Relaxed structures from a DFT study of the etch step SOCl2(g) → Cl (on 1 Si) + SOCl (on 1 Si) (SOCl2 breaking its S-Cl bond) on bare Si(100), with buckled dimers (p(2×2))

They can include metastable forms, forms that only their symmetry keeps from distorting, and reference structures, such as a clean host or a free molecule. Many lattices were held, and may come from another functional. Learned potentials proposed many of the starting structures, and made any amorphous part.

A slab (2 Cl, 16 H, 1 O, 1 S and 56 Si atoms), relaxed in r2SCAN+rVV10 with the first 32 atoms held:
76
Lattice="10.8715 0 0 0 10.8715 0 0 0 27.5" pbc="T T F"
H 0.814 0.797 6.007
H 6.227 0.815 6
H 1.92 1.904 6.007
H 7.338 1.927 6
H 3.515 3.532 6.007
H 8.969 3.509 6
H 4.622 4.638 6.007
H 10.08 4.62 6
H 6.25 6.233 6.007
H 0.791 6.251 6
H 7.356 7.339 6.007
H 1.903 7.362 6
H 3.533 8.945 6
H 8.951 8.968 6.007
H 4.644 10.056 6
H 10.057 10.074 6.007
Si 0 0 6.928
Si 5.436 0 6.928
Si 2.718 2.718 6.928
Si 8.154 2.718 6.928
Si 0 5.436 6.928
Si 5.436 5.436 6.928
Si 2.718 8.154 6.928
Si 8.154 8.154 6.928
Si 4.077 1.359 8.287
Si 9.513 1.359 8.287
Si 1.359 4.077 8.287
Si 6.795 4.077 8.287
Si 4.077 6.795 8.287
Si 9.513 6.795 8.287
Si 1.359 9.513 8.287
Si 6.795 9.513 8.287
Si 8.134 0.022 9.634
Si 5.473 2.68 9.636
Si 10.858 2.743 9.646
Si 8.168 5.413 9.65
Si 2.695 5.461 9.638
Si 0.034 8.12 9.635
Si 5.4 8.172 9.645
Si 2.738 10.861 9.653
Si 1.364 1.37 10.95
Si 4.087 4.07 10.883
Si 6.783 6.796 10.928
Si 9.521 9.508 10.882
Si 6.802 1.353 11.09
Si 9.52 4.08 11.075
Si 1.362 6.792 11.091
Si 4.065 9.51 11.084
Si 10.816 0.03 12.231
Si 5.366 5.458 12.245
Si 8.109 8.216 12.207
Si 2.705 2.801 12.262
Si 8.217 2.675 12.477
Si 10.857 5.443 12.486
Si 2.703 8.166 12.499
Si 5.485 10.807 12.478
Si 4.037 1.344 13.711
Si 6.814 4.14 13.704
Si 9.443 6.931 13.667
Si 1.21 9.56 13.724
Si 9.546 1.211 13.799
Si 1.365 4.015 13.796
Si 4.17 6.801 13.778
Si 6.931 9.46 13.796
Si 4.785 3.378 14.432
Si 1.916 0.77 14.479
Si 7.379 6.265 14.496
Si 10.111 8.862 14.845
Si 3.153 5.026 14.942
Si 0.358 2.315 15.088
Si 5.819 7.821 15.144
Si 8.475 10.538 15.262
O 0.793 6.545 15.763
S 0.215 7.675 16.54
Cl 3.207 5.09 17.007
Cl 9.298 6.994 17.449

A slab (2 Cl, 16 H, 1 O, 1 S and 56 Si atoms), relaxed in r2SCAN+rVV10 with the first 32 atoms held:
76
Lattice="10.8715 0 0 0 10.8715 0 0 0 27.5" pbc="T T F"
H 0.814 0.797 6.007
H 6.227 0.815 6
H 1.92 1.904 6.007
H 7.338 1.927 6
H 3.515 3.532 6.007
H 8.969 3.509 6
H 4.622 4.638 6.007
H 10.08 4.62 6
H 6.25 6.233 6.007
H 0.791 6.251 6
H 7.356 7.339 6.007
H 1.903 7.362 6
H 3.533 8.945 6
H 8.951 8.968 6.007
H 4.644 10.056 6
H 10.057 10.074 6.007
Si 0 0 6.928
Si 5.436 0 6.928
Si 2.718 2.718 6.928
Si 8.154 2.718 6.928
Si 0 5.436 6.928
Si 5.436 5.436 6.928
Si 2.718 8.154 6.928
Si 8.154 8.154 6.928
Si 4.077 1.359 8.287
Si 9.513 1.359 8.287
Si 1.359 4.077 8.287
Si 6.795 4.077 8.287
Si 4.077 6.795 8.287
Si 9.513 6.795 8.287
Si 1.359 9.513 8.287
Si 6.795 9.513 8.287
Si 8.144 0.007 9.642
Si 5.478 2.68 9.637
Si 10.827 2.763 9.641
Si 2.708 5.445 9.64
Si 8.168 5.422 9.647
Si 0.036 8.112 9.64
Si 5.397 8.195 9.642
Si 2.726 10.863 9.645
Si 1.333 1.381 10.902
Si 4.096 4.06 10.902
Si 6.779 6.813 10.905
Si 9.524 9.487 10.911
Si 6.82 1.347 11.08
Si 9.497 4.093 11.105
Si 1.37 6.771 11.08
Si 4.061 9.533 11.092
Si 2.719 2.716 12.226
Si 5.456 5.416 12.222
Si 8.171 8.126 12.24
Si 10.868 10.87 12.229
Si 5.429 0.03 12.483
Si 8.156 2.704 12.505
Si 0.013 5.436 12.507
Si 2.692 8.165 12.475
Si 6.661 4.079 13.738
Si 4.139 6.746 13.706
Si 6.844 9.455 13.721
Si 9.671 1.359 13.77
Si 4.082 1.519 13.764
Si 1.355 3.915 13.763
Si 9.526 6.935 13.761
Si 1.21 9.514 13.754
Si 2.026 0.698 14.49
Si 3.425 4.678 14.496
Si 8.914 10.159 14.52
Si 7.629 5.964 14.742
Si 5.973 7.613 14.867
Si 0.453 2.266 15.22
Si 5.028 3.153 15.214
Si 10.469 8.568 15.226
O 7.619 5.875 16.507
S 6.542 6.786 17.223
Cl 7.434 8.571 17.656
Cl 7.193 5.821 19.256

A slab (2 Cl, 18 H, 1 O, 1 S and 56 Si atoms), relaxed in r2SCAN+rVV10 with the first 32 atoms held:
78
Lattice="10.8715 0 0 0 10.8715 0 0 0 27.5" pbc="T T F"
H 0.814 0.798 6.007
H 6.227 0.815 6
H 1.92 1.904 6.007
H 7.338 1.927 6
H 3.515 3.532 6.007
H 8.969 3.509 6
H 4.622 4.638 6.007
H 10.08 4.62 6
H 6.25 6.233 6.007
H 0.791 6.251 6
H 7.356 7.339 6.007
H 1.903 7.362 6
H 3.533 8.945 6
H 8.951 8.968 6.007
H 4.644 10.056 6
H 10.057 10.074 6.007
Si 0 0 6.928
Si 5.436 0 6.928
Si 2.718 2.718 6.928
Si 8.154 2.718 6.928
Si 0 5.436 6.928
Si 5.436 5.436 6.928
Si 2.718 8.154 6.928
Si 8.154 8.154 6.928
Si 4.077 1.359 8.287
Si 9.513 1.359 8.287
Si 1.359 4.077 8.287
Si 6.795 4.077 8.287
Si 4.077 6.795 8.287
Si 9.513 6.795 8.287
Si 1.359 9.513 8.287
Si 6.795 9.513 8.287
Si 8.135 0.023 9.637
Si 5.474 2.678 9.638
Si 10.845 2.743 9.646
Si 8.169 5.422 9.644
Si 2.703 5.452 9.641
Si 0.039 8.115 9.636
Si 5.4 8.185 9.639
Si 2.729 10.863 9.651
Si 1.354 1.376 10.944
Si 4.089 4.058 10.894
Si 6.779 6.805 10.912
Si 9.525 9.503 10.882
Si 6.807 1.352 11.096
Si 9.511 4.086 11.077
Si 1.367 6.781 11.091
Si 4.064 9.523 11.08
Si 10.834 0.009 12.231
Si 5.409 5.447 12.219
Si 8.124 8.199 12.2
Si 2.7 2.77 12.253
Si 8.177 2.719 12.489
Si 0.009 5.416 12.492
Si 2.736 8.138 12.486
Si 5.439 10.855 12.489
Si 4.039 1.458 13.717
Si 6.707 4.128 13.716
Si 4.205 6.755 13.747
Si 9.437 6.881 13.666
Si 6.829 9.392 13.75
Si 1.272 9.552 13.722
Si 9.626 1.319 13.758
Si 1.403 3.991 13.804
Si 1.961 0.765 14.501
Si 7.376 6.216 14.506
Si 10.252 8.727 14.847
Si 3.231 4.971 14.943
Si 8.581 10.442 14.938
Si 4.911 3.256 14.95
Si 0.399 2.316 15.157
Si 5.808 7.778 15.176
O 10.859 6.123 16.11
H 5.293 2.879 16.339
H 8.26 10.766 16.357
S 10.835 7.482 16.693
Cl 2.962 5.456 16.943
Cl 8.965 7.738 17.663

A slab (2 Cl, 16 H, 1 O, 1 S and 56 Si atoms), relaxed in r2SCAN+rVV10 with the first 32 atoms held:
76
Lattice="10.8715 0 0 0 10.8715 0 0 0 27.5" pbc="T T F"
H 0.814 0.798 6.007
H 6.227 0.815 6
H 1.92 1.904 6.007
H 7.338 1.927 6
H 3.515 3.532 6.007
H 8.969 3.509 6
H 4.622 4.638 6.007
H 10.08 4.62 6
H 6.25 6.233 6.007
H 0.791 6.251 6
H 7.356 7.339 6.007
H 1.903 7.362 6
H 3.533 8.945 6
H 8.951 8.968 6.007
H 4.644 10.056 6
H 10.057 10.074 6.007
Si 0 0 6.928
Si 5.436 0 6.928
Si 2.718 2.718 6.928
Si 8.154 2.718 6.928
Si 0 5.436 6.928
Si 5.436 5.436 6.928
Si 2.718 8.154 6.928
Si 8.154 8.154 6.928
Si 4.077 1.359 8.287
Si 9.513 1.359 8.287
Si 1.359 4.077 8.287
Si 6.795 4.077 8.287
Si 4.077 6.795 8.287
Si 9.513 6.795 8.287
Si 1.359 9.513 8.287
Si 6.795 9.513 8.287
Si 8.135 0.022 9.637
Si 5.474 2.679 9.639
Si 10.846 2.743 9.644
Si 2.706 5.449 9.645
Si 8.169 5.423 9.643
Si 0.036 8.117 9.639
Si 5.401 8.185 9.637
Si 2.728 10.864 9.649
Si 1.355 1.377 10.943
Si 4.093 4.056 10.902
Si 6.779 6.805 10.912
Si 9.522 9.506 10.889
Si 6.807 1.35 11.094
Si 9.511 4.087 11.072
Si 1.367 6.781 11.091
Si 4.063 9.522 11.075
Si 10.835 0.007 12.237
Si 5.408 5.449 12.227
Si 8.127 8.194 12.206
Si 2.7 2.77 12.26
Si 8.18 2.719 12.482
Si 0.006 5.415 12.488
Si 2.736 8.142 12.483
Si 5.441 10.85 12.481
Si 4.045 1.439 13.721
Si 6.721 4.123 13.721
Si 4.2 6.762 13.745
Si 9.44 6.874 13.67
Si 6.813 9.385 13.749
Si 1.275 9.55 13.722
Si 9.632 1.34 13.759
Si 1.397 3.993 13.8
Si 1.962 0.764 14.496
Si 7.377 6.212 14.505
Si 10.242 8.738 14.831
Si 4.89 3.273 14.881
Si 3.216 4.984 14.933
Si 8.587 10.437 14.873
Si 0.406 2.323 15.164
Si 5.803 7.771 15.18
O 10.792 6.154 16.166
S 10.786 7.528 16.715
Cl 2.933 5.472 16.927
Cl 8.915 7.844 17.665
